Relaxed surfaces of Zn4As3In2I5 (Amm2)

Miller indices refer to the conventional cell with roughly a = 4.2 Å, b = 16.9 Å, c = 12.1 Å. A slab's termination, or an adsorbate's site, needn't be the most stable one. Unless it was free, the lattice is the bulk crystal's, which may come from another functional.

A (011) slab (12 As, 20 I, 8 In and 16 Zn atoms), relaxed in r2SCAN+rVV10 with the first 32 atoms held:
56
Lattice="8.456 0 0 0 10.3978 0 0 0 34.0845" pbc="T T F"
In 2.114 3.036 12.161
In 6.342 3.036 12.161
I 2.114 6.008 12.272
I 6.342 6.008 12.272
Zn 0 10.28 13.313
Zn 4.228 10.28 13.313
As 0 2.323 13.49
As 4.228 2.323 13.49
I 2.114 9.317 14.645
I 6.342 9.317 14.645
Zn 0 3.313 15.656
Zn 4.228 3.313 15.656
I 0 5.869 15.922
I 4.228 5.869 15.922
I 2.114 2.211 17.042
I 6.342 2.211 17.042
I 0 9.187 18.319
I 4.228 9.187 18.319
Zn 0 6.482 18.568
Zn 4.228 6.482 18.568
As 2.114 5.816 19.49
As 6.342 5.816 19.49
In 2.114 3.249 19.829
In 6.342 3.249 19.829
Zn 0 10.242 20.663
Zn 4.228 10.242 20.663
As 0 2.211 20.923
As 4.228 2.211 20.923
In 2.114 6.3 22.034
In 6.342 6.3 22.034
I 2.114 9.272 22.144
I 6.342 9.272 22.144
I 2.114 9.508 7.043
I 4.231 5.996 8.441
I 8.453 5.996 8.441
Zn 0.009 3.486 9.135
Zn 4.219 3.486 9.135
As 6.342 2.499 9.546
As 2.114 2.524 9.593
In 2.114 10.294 9.653
In 6.342 10.349 10.126
Zn 4.233 7.017 10.846
Zn 8.451 7.017 10.846
As 0.08 9.381 11.027
As 4.148 9.381 11.027
Zn 4.252 3.14 23.222
Zn 8.432 3.14 23.222
As 0.003 5.576 23.346
As 4.225 5.576 23.346
I 6.342 2.123 24.491
I 2.114 2.243 24.538
Zn 4.659 6.794 25.349
Zn 8.025 6.794 25.349
I 0.077 9.153 25.812
I 4.151 9.153 25.812
I 6.342 5.594 26.956

A (010) slab (6 As, 10 I, 4 In and 8 Zn atoms), relaxed in r2SCAN+rVV10:
28
Lattice="4.228 0 0 0 12.18 0 0 0 31.0738" pbc="T T F"
I 2.114 4.69 6.836
Zn 0 5.804 7.867
I 0 1.683 9.082
As 0 7.682 9.274
In 2.114 9.095 9.67
Zn 0 0.088 11.038
I 2.114 4.84 11.264
As 2.114 11.063 11.296
Zn 0 6.475 11.47
In 2.114 9.316 13.24
I 0 1.744 13.28
As 0 7.811 13.487
I 2.114 4.847 15.375
Zn 0 0.538 15.518
Zn 0 6.628 15.556
I 2.114 10.937 15.699
As 0 1.721 17.587
In 2.114 3.226 17.834
I 0 7.834 17.794
Zn 0 0.385 19.604
As 2.114 4.973 19.778
I 2.114 10.93 19.81
Zn 0 6.178 20.036
In 2.114 3.005 21.404
As 0 1.592 21.8
I 0 7.773 21.992
Zn 0 11.894 23.207
I 2.114 10.78 24.238

A (011) slab (6 As, 10 I, 4 In and 8 Zn atoms), relaxed in r2SCAN+rVV10 with the first 14 atoms held:
28
Lattice="4.228 0 0 0 10.3978 0 0 0 32.8076" pbc="T T F"
Zn 0 10.28 12.036
As 0 2.323 12.213
I 2.114 9.317 13.368
Zn 0 3.313 14.379
I 0 5.869 14.645
I 2.114 2.211 15.765
I 0 9.187 17.042
Zn 0 6.482 17.291
As 2.114 5.816 18.213
In 2.114 3.249 18.552
Zn 0 10.242 19.386
As 0 2.211 19.646
In 2.114 6.3 20.757
I 2.114 9.272 20.867
I 0 6.012 7.183
Zn 0 3.492 7.888
As 2.114 2.492 8.28
In 2.114 10.252 8.522
Zn 0 7.013 9.617
As 0 9.376 9.747
In 2.114 2.966 10.88
I 2.114 5.997 10.997
Zn 0 3.195 21.929
As 0 5.62 22.092
I 2.114 2.19 23.195
Zn 0 6.583 24.347
I 0 9.149 24.369
I 2.114 5.644 25.65

A (100) slab (9 As, 15 I, 6 In and 12 Zn atoms), relaxed in r2SCAN+rVV10 with the first 14 atoms held:
42
Lattice="10.3978 0 0 -3.264 9.8722 0 0 0 24.91" pbc="T T F"
As 0.712 0.985 11.398
In 3.279 1.324 11.398
In 0.228 3.529 11.398
I 7.654 3.64 11.398
I 4.345 6.012 11.398
I 1.053 8.41 11.398
Zn 0.046 0.063 13.512
Zn 6.684 2.158 13.512
As 4.317 2.418 13.512
Zn 3.382 4.681 13.512
As 0.941 4.857 13.512
Zn -0.049 7.023 13.512
I 7.792 7.289 13.512
I 4.475 9.687 13.512
As 0.596 0.825 6.891
I 4.226 5.849 7.028
I 7.689 3.655 7.194
I 1.056 8.448 7.194
In 2.992 1.025 7.721
In 0.034 3.162 7.721
Zn 0.073 0.101 9.216
Zn 6.735 2.162 9.198
Zn 3.446 4.769 9.185
Zn -0.062 7.073 9.198
I 7.782 7.315 9.23
I 4.503 9.685 9.23
As 4.356 2.478 9.31
As 0.985 4.914 9.31
As 0.801 1.109 15.506
I 7.648 3.665 15.595
I 1.079 8.411 15.595
In 3.388 1.403 15.743
In 0.269 3.658 15.743
I 4.304 5.956 15.702
Zn 7.037 9.738 17.258
Zn 6.339 2.152 17.361
Zn 3.087 4.272 17.414
Zn 0.054 6.694 17.361
As 4.124 2.179 18.096
As 0.774 4.599 18.096
I 7.927 0.191 18.261
I -2.307 7.586 18.261

A (144) slab (15 As, 25 I, 10 In and 20 Zn atoms), relaxed in r2SCAN+rVV10 with the first 14 atoms held:
70
Lattice="10.3978 0 0 3.264 19.5825 0 0 0 23.2727" pbc="T T F"
Zn 10.349 3.762 11.433
Zn 3.382 8.595 11.541
Zn 6.684 13.518 11.494
As 11.11 15.935 11.547
I 1.053 1.237 11.565
I 4.345 6.097 11.626
In 10.626 11.001 11.613
I 7.739 18.351 11.602
I 7.792 3.628 11.663
As 11.339 8.505 11.694
I 7.654 10.945 11.708
As 4.317 13.387 11.719
In 3.279 15.764 11.84
Zn 10.444 18.225 11.817
I 7.94 4.072 6.897
As 0.716 1.047 7.03
As 4.151 5.893 7.059
As 11.081 8.428 7.059
I 7.814 10.918 7.349
I 4.316 13.499 7.259
I 7.593 18.501 7.259
I 10.999 15.925 7.365
In 3.197 8.166 7.745
Zn 2.963 0.955 7.832
In 10.539 3.351 7.898
Zn 6.329 5.935 7.869
Zn 2.996 15.544 7.935
Zn 10.476 10.515 7.956
Zn 10.27 0.263 9.116
Zn 3.474 5.054 9.25
I 4.406 2.521 9.361
In 10.622 7.427 9.416
Zn 6.656 9.845 9.385
As 11.13 12.296 9.394
I 4.334 17.197 9.416
As 4.298 9.698 9.549
I 7.705 14.713 9.456
I 11.014 19.547 9.529
As 1.03 4.943 9.667
I 7.657 7.308 9.728
In 3.308 12.079 9.699
Zn 10.344 14.554 9.721
I 4.511 2.552 13.53
As 7.879 0.131 13.606
Zn 3.387 12.17 13.642
Zn 6.694 17.105 13.611
I 1.037 4.877 13.736
Zn 10.42 7.506 13.67
I 7.825 7.379 13.839
I 4.363 9.741 13.756
As 11.348 12.132 13.833
I 7.643 14.587 13.847
In 10.634 14.624 13.783
As 4.308 17.044 13.865
In 3.313 19.445 14.033
Zn 7.168 2.437 14.138
Zn 3.1 1.254 15.125
In 10.587 17.892 15.277
Zn 6.833 5.531 15.427
Zn 10.15 10.785 15.397
Zn 3.037 15.662 15.397
In 10.039 3.118 15.615
I 11.302 8.493 15.943
I 4.25 13.396 15.907
I 7.675 18.382 15.865
I 4.48 6.178 15.99
As 1.033 1.016 16.178
As 11.161 15.617 16.198
As 7.633 3.466 16.255
I 7.902 11.236 16.303
